Relaxed structures from a DFT study of Ag on Rh's site at the 1/2⟨110⟩ edge dislocation in Rh (Fm-3m)

They can include metastable forms and reference structures, such as a clean host or a free molecule. Learned potentials proposed many of the starting structures, and made any amorphous part.

The host alone in the dipole's cell (Rh744), relaxed in PBEsol:
744
Lattice="41.6992 0 0 0.0692 26.1953 2.3156 0 0 9.2623" pbc="T T T"
Rh 16.78 1.034 0.742
Rh 36.153 1.019 0.745
Rh 14 1.176 0.719
Rh 38.925 1.153 0.724
Rh 0.006 1.285 0.7
Rh 11.214 1.309 0.691
Rh 2.791 1.379 0.671
Rh 5.601 1.407 0.656
Rh 8.422 1.389 0.664
Rh 22.491 7.32 0.716
Rh 25.158 7.276 0.715
Rh 27.826 7.275 0.715
Rh 30.494 7.317 0.715
Rh 19.832 7.403 0.717
Rh 33.157 7.396 0.716
Rh 17.188 7.516 0.725
Rh 35.806 7.503 0.72
Rh 38.43 7.634 0.739
Rh 25.084 0.738 0.801
Rh 27.861 0.737 0.801
Rh 22.314 0.795 0.788
Rh 30.629 0.792 0.788
Rh 19.55 0.901 0.766
Rh 33.389 0.894 0.767
Rh 14.578 7.658 0.751
Rh 12.017 7.824 0.811
Rh 41.007 7.792 0.787
Rh 1.848 7.905 0.868
Rh 4.384 7.889 0.949
Rh 9.481 7.899 0.899
Rh 6.939 7.875 0.963
Rh 7.033 3.547 1.344
Rh 12.718 3.399 1.441
Rh 1.308 3.503 1.411
Rh 9.903 3.521 1.391
Rh 4.162 3.551 1.354
Rh 23.942 16.074 1.431
Rh 29.079 16.066 1.433
Rh 23.739 2.932 1.529
Rh 26.478 2.904 1.532
Rh 29.216 2.93 1.529
Rh 20.999 3.008 1.517
Rh 31.954 3.004 1.519
Rh 18.252 3.119 1.499
Rh 34.696 3.109 1.502
Rh 37.448 3.234 1.481
Rh 15.493 3.252 1.474
Rh 40.213 3.371 1.452
Rh 21.224 9.547 1.484
Rh 23.86 9.484 1.477
Rh 26.498 9.463 1.474
Rh 29.138 9.481 1.477
Rh 31.776 9.541 1.483
Rh 18.597 9.649 1.496
Rh 34.407 9.638 1.492
Rh 15.987 9.783 1.515
Rh 37.022 9.764 1.509
Rh 13.395 9.936 1.548
Rh 39.62 9.909 1.537
Rh 21.361 16.123 1.467
Rh 31.661 16.115 1.469
Rh 34.249 16.243 1.509
Rh 18.775 16.253 1.507
Rh 16.181 16.406 1.538
Rh 36.845 16.39 1.539
Rh 0.509 10.043 1.577
Rh 3.093 10.103 1.615
Rh 5.663 10.103 1.631
Rh 8.229 10.098 1.623
Rh 10.809 10.058 1.589
Rh 13.569 16.536 1.557
Rh 39.458 16.518 1.557
Rh 0.388 16.619 1.567
Rh 10.941 16.633 1.567
Rh 3.026 16.684 1.573
Rh 5.665 16.708 1.577
Rh 8.304 16.691 1.574
Rh 5.607 5.671 1.94
Rh 2.731 5.661 2.002
Rh 8.459 5.662 1.965
Rh 11.401 5.601 2.108
Rh 25.235 18.294 2.092
Rh 27.791 18.286 2.096
Rh 16.992 5.339 2.244
Rh 35.967 5.327 2.25
Rh 14.24 5.472 2.208
Rh 38.702 5.452 2.223
Rh 41.498 5.583 2.156
Rh 22.576 11.704 2.241
Rh 25.194 11.664 2.229
Rh 27.812 11.662 2.229
Rh 30.432 11.698 2.241
Rh 22.695 18.273 2.163
Rh 30.329 18.262 2.171
Rh 20.159 18.365 2.249
Rh 7.062 25.436 2.249
Rh 22.426 5.138 2.272
Rh 25.132 5.09 2.277
Rh 27.836 5.09 2.277
Rh 30.541 5.136 2.273
Rh 19.714 5.225 2.262
Rh 33.25 5.219 2.264
Rh 19.958 11.789 2.258
Rh 33.052 11.78 2.257
Rh 17.351 11.916 2.278
Rh 35.663 11.901 2.276
Rh 38.263 12.043 2.299
Rh 14.754 12.065 2.305
Rh 12.157 12.201 2.336
Rh 40.862 12.181 2.328
Rh 32.867 18.359 2.255
Rh 17.592 18.532 2.305
Rh 35.438 18.519 2.308
Rh 14.976 18.67 2.327
Rh 38.057 18.653 2.33
Rh 1.667 18.846 2.335
Rh 12.33 18.78 2.334
Rh 40.704 18.763 2.335
Rh 4.334 18.893 2.336
Rh 7.003 18.897 2.336
Rh 9.669 18.858 2.335
Rh 18.146 25.012 2.329
Rh 34.92 25.001 2.33
Rh 37.693 25.135 2.308
Rh 15.367 25.154 2.306
Rh 12.598 25.284 2.282
Rh 40.458 25.262 2.287
Rh 1.52 25.368 2.265
Rh 4.286 25.43 2.251
Rh 9.834 25.385 2.26
Rh 1.765 12.274 2.36
Rh 4.365 12.309 2.383
Rh 6.959 12.308 2.386
Rh 9.555 12.281 2.368
Rh 23.721 24.787 2.384
Rh 26.539 24.764 2.396
Rh 29.353 24.785 2.383
Rh 20.931 24.876 2.356
Rh 32.14 24.871 2.355
Rh 15.391 1.105 3.046
Rh 12.607 1.246 3.021
Rh 40.315 1.221 3.028
Rh 1.397 1.339 3
Rh 4.191 1.401 2.976
Rh 7.014 1.404 2.972
Rh 9.82 1.358 2.991
Rh 23.824 7.293 3.031
Rh 26.491 7.27 3.03
Rh 29.16 7.291 3.031
Rh 21.16 7.357 3.032
Rh 31.826 7.352 3.031
Rh 34.484 7.447 3.033
Rh 18.507 7.456 3.035
Rh 15.877 7.583 3.05
Rh 37.122 7.566 3.042
Rh 21.312 13.932 3.018
Rh 23.913 13.875 2.989
Rh 26.507 13.86 2.979
Rh 29.102 13.869 2.99
Rh 31.705 13.924 3.019
Rh 34.306 14.039 3.05
Rh 26.473 0.73 3.118
Rh 20.932 0.843 3.093
Rh 23.698 0.76 3.112
Rh 29.246 0.758 3.111
Rh 32.009 0.839 3.093
Rh 18.166 0.966 3.069
Rh 34.771 0.955 3.071
Rh 37.538 1.086 3.05
Rh 13.291 7.742 3.093
Rh 39.725 7.71 3.074
Rh 0.58 7.864 3.14
Rh 18.713 14.05 3.05
Rh 16.117 14.2 3.079
Rh 36.904 14.183 3.077
Rh 13.514 14.338 3.101
Rh 39.508 14.319 3.098
Rh 0.423 14.427 3.116
Rh 10.9 14.44 3.119
Rh 3.044 14.491 3.131
Rh 5.663 14.512 3.139
Rh 8.281 14.496 3.134
Rh 16.527 20.784 3.133
Rh 36.52 20.767 3.131
Rh 13.799 20.906 3.11
Rh 39.246 20.887 3.111
Rh 0.26 20.987 3.098
Rh 11.084 21.004 3.097
Rh 2.967 21.057 3.091
Rh 5.672 21.087 3.089
Rh 8.376 21.068 3.091
Rh 3.115 7.908 3.229
Rh 10.748 7.88 3.169
Rh 19.302 20.645 3.183
Rh 33.753 20.635 3.176
Rh 5.66 7.875 3.282
Rh 8.213 7.888 3.255
Rh 22.202 20.538 3.323
Rh 30.872 20.531 3.306
Rh 25.11 20.503 3.421
Rh 27.955 20.499 3.417
Rh 41.604 3.441 3.75
Rh 2.727 3.541 3.696
Rh 5.598 3.55 3.658
Rh 8.47 3.543 3.677
Rh 11.318 3.469 3.736
Rh 25.227 16.07 3.737
Rh 27.793 16.066 3.738
Rh 25.108 2.911 3.847
Rh 27.847 2.91 3.847
Rh 22.369 2.965 3.84
Rh 30.585 2.962 3.841
Rh 19.627 3.06 3.824
Rh 33.324 3.053 3.827
Rh 16.875 3.183 3.803
Rh 36.07 3.17 3.808
Rh 14.108 3.325 3.774
Rh 38.828 3.302 3.783
Rh 22.541 9.511 3.796
Rh 25.179 9.468 3.791
Rh 27.818 9.467 3.79
Rh 30.458 9.506 3.795
Rh 19.909 9.594 3.805
Rh 33.093 9.586 3.803
Rh 17.29 9.713 3.82
Rh 35.717 9.698 3.815
Rh 38.323 9.835 3.837
Rh 14.689 9.859 3.846
Rh 22.653 16.088 3.762
Rh 30.369 16.08 3.765
Rh 20.069 16.18 3.803
Rh 32.955 16.172 3.805
Rh 17.48 16.331 3.84
Rh 35.545 16.318 3.842
Rh 1.567 23.199 3.843
Rh 9.782 23.215 3.841
Rh 4.304 23.257 3.835
Rh 7.043 23.263 3.835
Rh 12.101 10.006 3.884
Rh 40.915 9.982 3.872
Rh 1.802 10.084 3.913
Rh 4.38 10.106 3.942
Rh 6.945 10.101 3.946
Rh 9.517 10.087 3.924
Rh 14.877 16.474 3.865
Rh 38.149 16.457 3.865
Rh 12.256 16.589 3.878
Rh 40.771 16.573 3.878
Rh 1.706 16.657 3.886
Rh 4.346 16.701 3.891
Rh 6.985 16.705 3.892
Rh 9.623 16.668 3.887
Rh 20.824 22.718 3.941
Rh 32.239 22.713 3.937
Rh 18.039 22.864 3.903
Rh 35.019 22.852 3.903
Rh 15.274 23.004 3.876
Rh 37.778 22.985 3.877
Rh 12.524 23.124 3.855
Rh 40.526 23.104 3.858
Rh 23.664 22.631 3.999
Rh 26.537 22.622 4.025
Rh 29.408 22.625 3.994
Rh 9.921 5.641 4.338
Rh 4.181 5.671 4.271
Rh 7.027 5.668 4.258
Rh 1.251 5.631 4.398
Rh 23.963 18.278 4.436
Rh 26.513 18.297 4.399
Rh 29.062 18.266 4.444
Rh 15.623 5.403 4.545
Rh 12.839 5.542 4.488
Rh 40.09 5.519 4.514
Rh 23.885 11.679 4.55
Rh 26.503 11.658 4.543
Rh 29.122 11.675 4.55
Rh 21.428 18.301 4.524
Rh 31.596 18.294 4.532
Rh 23.78 5.109 4.591
Rh 26.484 5.084 4.593
Rh 29.188 5.107 4.591
Rh 21.071 5.178 4.583
Rh 31.895 5.173 4.585
Rh 18.355 5.279 4.57
Rh 34.607 5.27 4.573
Rh 37.33 5.388 4.554
Rh 21.266 11.741 4.565
Rh 31.743 11.733 4.564
Rh 18.653 11.848 4.583
Rh 34.359 11.836 4.581
Rh 16.052 11.989 4.606
Rh 36.964 11.97 4.602
Rh 13.456 12.138 4.636
Rh 39.562 12.115 4.629
Rh 18.882 18.45 4.597
Rh 34.146 18.441 4.602
Rh 16.289 18.604 4.635
Rh 36.742 18.589 4.637
Rh 13.656 18.728 4.647
Rh 39.378 18.711 4.649
Rh 16.755 25.084 4.633
Rh 36.308 25.068 4.634
Rh 13.982 25.221 4.61
Rh 39.077 25.2 4.613
Rh 0.14 25.319 4.591
Rh 11.216 25.34 4.586
Rh 2.901 25.406 4.572
Rh 5.673 25.44 4.564
Rh 8.449 25.417 4.569
Rh 0.463 12.235 4.659
Rh 10.856 12.248 4.668
Rh 3.066 12.298 4.689
Rh 5.662 12.311 4.703
Rh 8.256 12.3 4.695
Rh 0.335 18.808 4.651
Rh 11.001 18.823 4.65
Rh 3 18.874 4.651
Rh 5.669 18.901 4.651
Rh 8.336 18.883 4.651
Rh 22.325 24.823 4.687
Rh 25.127 24.769 4.708
Rh 27.951 24.767 4.707
Rh 30.748 24.82 4.686
Rh 19.538 24.941 4.657
Rh 33.53 24.934 4.657
Rh 14 1.176 5.35
Rh 0.006 1.285 5.331
Rh 11.214 1.309 5.322
Rh 2.791 1.379 5.302
Rh 5.601 1.407 5.287
Rh 8.422 1.389 5.295
Rh 22.491 7.32 5.347
Rh 25.158 7.276 5.346
Rh 27.826 7.275 5.346
Rh 30.494 7.317 5.346
Rh 19.832 7.403 5.348
Rh 33.157 7.396 5.347
Rh 22.613 13.896 5.318
Rh 25.211 13.864 5.297
Rh 27.804 13.861 5.298
Rh 30.403 13.89 5.319
Rh 20.012 13.984 5.35
Rh 25.084 0.738 5.432
Rh 27.861 0.737 5.432
Rh 22.314 0.795 5.419
Rh 30.629 0.792 5.419
Rh 19.55 0.901 5.397
Rh 33.389 0.894 5.398
Rh 16.78 1.034 5.373
Rh 36.153 1.019 5.376
Rh 38.925 1.153 5.355
Rh 17.188 7.516 5.356
Rh 35.806 7.503 5.351
Rh 38.43 7.634 5.37
Rh 14.578 7.658 5.382
Rh 12.017 7.824 5.443
Rh 41.007 7.792 5.419
Rh 33.006 13.975 5.35
Rh 17.415 14.125 5.381
Rh 35.605 14.11 5.38
Rh 14.817 14.272 5.406
Rh 38.205 14.253 5.404
Rh 12.208 14.395 5.426
Rh 40.814 14.378 5.423
Rh 1.733 14.465 5.439
Rh 9.59 14.474 5.443
Rh 15.16 20.847 5.435
Rh 37.885 20.829 5.435
Rh 40.603 20.94 5.42
Rh 1.614 21.027 5.41
Rh 9.729 21.041 5.409
Rh 12.44 20.958 5.418
Rh 4.32 21.078 5.405
Rh 7.023 21.083 5.405
Rh 1.848 7.904 5.5
Rh 9.481 7.899 5.531
Rh 4.354 14.506 5.452
Rh 6.972 14.509 5.454
Rh 32.337 20.574 5.541
Rh 17.906 20.716 5.467
Rh 35.145 20.702 5.464
Rh 4.384 7.889 5.58
Rh 6.939 7.875 5.594
Rh 20.728 20.582 5.555
Rh 23.673 20.511 5.706
Rh 26.532 20.501 5.743
Rh 29.397 20.505 5.696
Rh 1.308 3.503 6.042
Rh 7.033 3.547 5.975
Rh 9.903 3.521 6.022
Rh 4.162 3.551 5.985
Rh 20.999 3.008 6.148
Rh 31.954 3.004 6.15
Rh 18.252 3.119 6.13
Rh 34.696 3.109 6.133
Rh 37.448 3.234 6.112
Rh 15.493 3.252 6.105
Rh 12.718 3.399 6.072
Rh 40.213 3.371 6.083
Rh 21.224 9.547 6.116
Rh 23.86 9.484 6.108
Rh 26.498 9.463 6.105
Rh 29.138 9.481 6.108
Rh 31.776 9.541 6.114
Rh 18.597 9.649 6.127
Rh 34.407 9.638 6.123
Rh 15.987 9.783 6.147
Rh 37.022 9.764 6.14
Rh 21.361 16.123 6.098
Rh 23.942 16.074 6.062
Rh 26.51 16.069 6.05
Rh 29.079 16.066 6.064
Rh 31.661 16.115 6.1
Rh 34.249 16.243 6.14
Rh 18.775 16.253 6.138
Rh 5.673 23.267 6.15
Rh 23.739 2.932 6.16
Rh 26.478 2.904 6.163
Rh 29.216 2.93 6.16
Rh 13.395 9.936 6.179
Rh 39.62 9.909 6.168
Rh 0.509 10.043 6.208
Rh 3.093 10.103 6.246
Rh 10.809 10.058 6.221
Rh 16.181 16.406 6.17
Rh 36.845 16.39 6.171
Rh 13.569 16.536 6.188
Rh 39.458 16.518 6.188
Rh 0.388 16.619 6.198
Rh 10.941 16.633 6.198
Rh 3.026 16.684 6.204
Rh 5.665 16.708 6.208
Rh 8.304 16.691 6.205
Rh 19.427 22.79 6.236
Rh 33.633 22.782 6.234
Rh 16.655 22.936 6.204
Rh 36.4 22.92 6.204
Rh 39.154 23.047 6.182
Rh 13.898 23.067 6.18
Rh 0.198 23.155 6.165
Rh 2.935 23.234 6.153
Rh 8.413 23.245 6.152
Rh 11.152 23.174 6.163
Rh 5.663 10.103 6.263
Rh 8.229 10.098 6.254
Rh 25.101 22.624 6.335
Rh 27.973 22.62 6.332
Rh 22.235 22.659 6.283
Rh 30.833 22.655 6.278
Rh 2.731 5.661 6.633
Rh 5.607 5.671 6.571
Rh 8.459 5.662 6.596
Rh 11.401 5.601 6.739
Rh 25.235 18.294 6.723
Rh 27.791 18.286 6.728
Rh 14.24 5.472 6.839
Rh 41.498 5.583 6.787
Rh 22.695 18.273 6.794
Rh 30.329 18.262 6.802
Rh 22.426 5.138 6.903
Rh 25.132 5.09 6.908
Rh 27.836 5.09 6.908
Rh 30.541 5.136 6.904
Rh 19.714 5.225 6.893
Rh 33.25 5.219 6.895
Rh 16.992 5.339 6.875
Rh 35.967 5.327 6.881
Rh 38.702 5.452 6.854
Rh 22.576 11.704 6.872
Rh 25.194 11.664 6.86
Rh 27.812 11.662 6.861
Rh 30.432 11.698 6.872
Rh 19.958 11.789 6.889
Rh 33.052 11.78 6.888
Rh 17.351 11.916 6.909
Rh 35.663 11.901 6.907
Rh 38.263 12.043 6.93
Rh 14.754 12.065 6.936
Rh 20.159 18.365 6.88
Rh 32.867 18.359 6.886
Rh 17.592 18.532 6.936
Rh 35.438 18.519 6.939
Rh 37.693 25.135 6.94
Rh 15.367 25.154 6.937
Rh 12.598 25.284 6.913
Rh 40.458 25.262 6.918
Rh 1.52 25.368 6.897
Rh 4.286 25.43 6.882
Rh 7.062 25.436 6.88
Rh 9.834 25.385 6.892
Rh 12.157 12.201 6.967
Rh 40.862 12.181 6.959
Rh 1.765 12.274 6.991
Rh 4.365 12.309 7.014
Rh 6.959 12.308 7.017
Rh 9.555 12.281 6.999
Rh 14.976 18.67 6.959
Rh 38.057 18.653 6.961
Rh 1.667 18.846 6.967
Rh 12.33 18.78 6.965
Rh 40.704 18.763 6.966
Rh 4.334 18.893 6.967
Rh 7.003 18.897 6.967
Rh 9.669 18.858 6.966
Rh 23.721 24.787 7.016
Rh 26.539 24.764 7.027
Rh 29.353 24.785 7.014
Rh 20.931 24.876 6.987
Rh 32.14 24.871 6.986
Rh 18.146 25.012 6.96
Rh 34.92 25.001 6.961
Rh 1.398 1.339 7.631
Rh 4.191 1.401 7.607
Rh 7.014 1.404 7.603
Rh 9.82 1.358 7.622
Rh 21.312 13.932 7.649
Rh 23.913 13.875 7.62
Rh 26.507 13.86 7.61
Rh 29.102 13.869 7.621
Rh 31.705 13.924 7.65
Rh 26.473 0.73 7.749
Rh 20.932 0.843 7.724
Rh 23.698 0.76 7.743
Rh 29.246 0.758 7.743
Rh 32.009 0.839 7.724
Rh 18.166 0.966 7.7
Rh 34.771 0.955 7.702
Rh 15.391 1.105 7.677
Rh 37.538 1.086 7.681
Rh 12.607 1.246 7.652
Rh 40.315 1.221 7.659
Rh 23.824 7.293 7.662
Rh 26.491 7.27 7.662
Rh 29.16 7.291 7.662
Rh 21.16 7.357 7.663
Rh 31.826 7.352 7.662
Rh 34.484 7.447 7.664
Rh 18.507 7.456 7.666
Rh 15.877 7.583 7.681
Rh 37.122 7.566 7.673
Rh 13.291 7.742 7.724
Rh 39.725 7.71 7.705
Rh 34.306 14.039 7.681
Rh 18.713 14.05 7.681
Rh 16.117 14.2 7.71
Rh 36.904 14.183 7.708
Rh 13.514 14.338 7.732
Rh 39.508 14.319 7.73
Rh 0.423 14.427 7.747
Rh 13.799 20.906 7.741
Rh 39.246 20.887 7.742
Rh 0.26 20.987 7.73
Rh 11.084 21.004 7.729
Rh 2.967 21.057 7.722
Rh 5.672 21.087 7.72
Rh 8.376 21.068 7.722
Rh 0.58 7.864 7.771
Rh 10.748 7.88 7.8
Rh 10.9 14.44 7.75
Rh 3.044 14.491 7.762
Rh 5.663 14.512 7.77
Rh 8.281 14.496 7.765
Rh 19.302 20.645 7.814
Rh 33.753 20.635 7.807
Rh 16.527 20.784 7.764
Rh 36.52 20.767 7.762
Rh 3.115 7.909 7.86
Rh 5.66 7.875 7.913
Rh 8.213 7.888 7.886
Rh 30.872 20.53 7.937
Rh 22.202 20.538 7.954
Rh 27.955 20.499 8.048
Rh 25.11 20.503 8.052
Rh 2.727 3.541 8.327
Rh 5.598 3.55 8.289
Rh 8.47 3.543 8.308
Rh 16.874 3.183 8.434
Rh 36.07 3.17 8.439
Rh 14.108 3.325 8.405
Rh 38.828 3.302 8.414
Rh 41.604 3.441 8.381
Rh 11.318 3.469 8.366
Rh 22.541 9.511 8.427
Rh 25.179 9.468 8.422
Rh 27.818 9.467 8.422
Rh 30.458 9.506 8.427
Rh 19.909 9.594 8.436
Rh 33.093 9.586 8.434
Rh 35.717 9.698 8.446
Rh 22.653 16.088 8.393
Rh 25.227 16.07 8.369
Rh 27.793 16.066 8.369
Rh 30.369 16.08 8.396
Rh 20.069 16.18 8.434
Rh 32.955 16.172 8.437
Rh 25.108 2.911 8.478
Rh 27.847 2.91 8.478
Rh 22.369 2.965 8.471
Rh 30.585 2.962 8.472
Rh 19.627 3.06 8.455
Rh 33.324 3.053 8.458
Rh 17.29 9.713 8.451
Rh 38.323 9.835 8.468
Rh 14.689 9.859 8.477
Rh 12.101 10.006 8.515
Rh 40.915 9.982 8.503
Rh 1.802 10.084 8.544
Rh 17.48 16.331 8.471
Rh 35.545 16.318 8.473
Rh 14.877 16.474 8.496
Rh 38.149 16.457 8.496
Rh 12.256 16.589 8.509
Rh 40.771 16.573 8.509
Rh 1.706 16.657 8.517
Rh 4.346 16.701 8.522
Rh 6.985 16.705 8.523
Rh 9.623 16.668 8.518
Rh 18.039 22.864 8.535
Rh 35.019 22.852 8.534
Rh 15.274 23.004 8.507
Rh 37.778 22.985 8.508
Rh 12.524 23.124 8.486
Rh 40.526 23.104 8.489
Rh 1.567 23.199 8.474
Rh 9.782 23.215 8.472
Rh 4.304 23.257 8.466
Rh 7.043 23.263 8.466
Rh 4.38 10.106 8.573
Rh 6.945 10.101 8.577
Rh 9.517 10.087 8.555
Rh 23.664 22.631 8.63
Rh 29.408 22.625 8.625
Rh 20.824 22.718 8.572
Rh 32.239 22.713 8.569
Rh 26.537 22.622 8.656
Rh 4.181 5.671 8.902
Rh 7.027 5.668 8.889
Rh 1.251 5.631 9.029
Rh 9.921 5.641 8.97
Rh 26.513 18.297 9.03
Rh 12.838 5.542 9.119
Rh 40.09 5.519 9.146
Rh 23.963 18.278 9.067
Rh 29.062 18.266 9.075
Rh 23.78 5.109 9.222
Rh 26.484 5.084 9.224
Rh 29.188 5.107 9.222
Rh 21.071 5.178 9.214
Rh 31.895 5.173 9.216
Rh 18.355 5.279 9.201
Rh 34.607 5.27 9.204
Rh 15.623 5.403 9.176
Rh 37.33 5.388 9.186
Rh 21.266 11.741 9.196
Rh 23.885 11.679 9.181
Rh 26.503 11.658 9.174
Rh 29.122 11.675 9.181
Rh 31.743 11.733 9.196
Rh 18.653 11.848 9.214
Rh 34.359 11.836 9.213
Rh 16.052 11.989 9.237
Rh 36.964 11.97 9.233
Rh 21.428 18.301 9.155
Rh 31.596 18.294 9.163
Rh 18.882 18.45 9.228
Rh 34.146 18.441 9.233
Rh 13.982 25.221 9.241
Rh 39.077 25.2 9.245
Rh 0.14 25.319 9.223
Rh 11.216 25.34 9.217
Rh 2.901 25.406 9.203
Rh 5.673 25.44 9.195
Rh 8.449 25.417 9.2
Rh 13.456 12.138 9.267
Rh 39.562 12.115 9.26
Rh 0.463 12.235 9.29
Rh 10.856 12.248 9.299
Rh 3.066 12.298 9.32
Rh 5.662 12.311 9.334
Rh 8.256 12.3 9.326
Rh 16.289 18.604 9.266
Rh 36.742 18.589 9.269
Rh 13.656 18.728 9.279
Rh 39.378 18.711 9.28
Rh 0.335 18.808 9.282
Rh 11.001 18.823 9.281
Rh 3 18.874 9.282
Rh 5.669 18.901 9.283
Rh 8.336 18.883 9.282
Rh 22.325 24.823 9.318
Rh 25.127 24.769 9.339
Rh 27.951 24.767 9.339
Rh 30.748 24.82 9.317
Rh 19.538 24.941 9.288
Rh 33.53 24.933 9.288
Rh 16.755 25.084 9.264
Rh 36.308 25.068 9.266
Rh 22.613 13.896 9.949
Rh 25.211 13.864 9.928
Rh 27.804 13.861 9.929
Rh 30.403 13.89 9.95
Rh 20.012 13.984 9.981
Rh 33.006 13.975 9.981
Rh 17.415 14.125 10.012
Rh 35.605 14.11 10.011
Rh 14.817 14.272 10.038
Rh 38.205 14.253 10.035
Rh 1.614 21.027 10.041
Rh 9.729 21.041 10.04
Rh 12.44 20.958 10.05
Rh 4.32 21.078 10.036
Rh 7.023 21.083 10.036
Rh 12.208 14.395 10.057
Rh 40.814 14.378 10.054
Rh 1.733 14.465 10.07
Rh 4.354 14.506 10.083
Rh 6.972 14.509 10.085
Rh 9.59 14.474 10.074
Rh 17.906 20.716 10.099
Rh 35.145 20.702 10.095
Rh 15.16 20.847 10.066
Rh 37.885 20.829 10.066
Rh 40.603 20.94 10.051
Rh 20.728 20.582 10.186
Rh 32.337 20.574 10.172
Rh 23.673 20.511 10.338
Rh 29.397 20.505 10.327
Rh 26.532 20.501 10.374
Rh 26.51 16.069 10.682
Rh 16.655 22.936 10.835
Rh 36.4 22.92 10.835
Rh 39.154 23.047 10.813
Rh 13.898 23.067 10.812
Rh 0.198 23.155 10.796
Rh 2.935 23.234 10.785
Rh 8.413 23.245 10.783
Rh 11.152 23.174 10.794
Rh 5.673 23.267 10.781
Rh 22.235 22.659 10.914
Rh 30.833 22.655 10.909
Rh 19.427 22.79 10.867
Rh 33.633 22.782 10.865
Rh 25.101 22.624 10.966
Rh 27.973 22.62 10.964
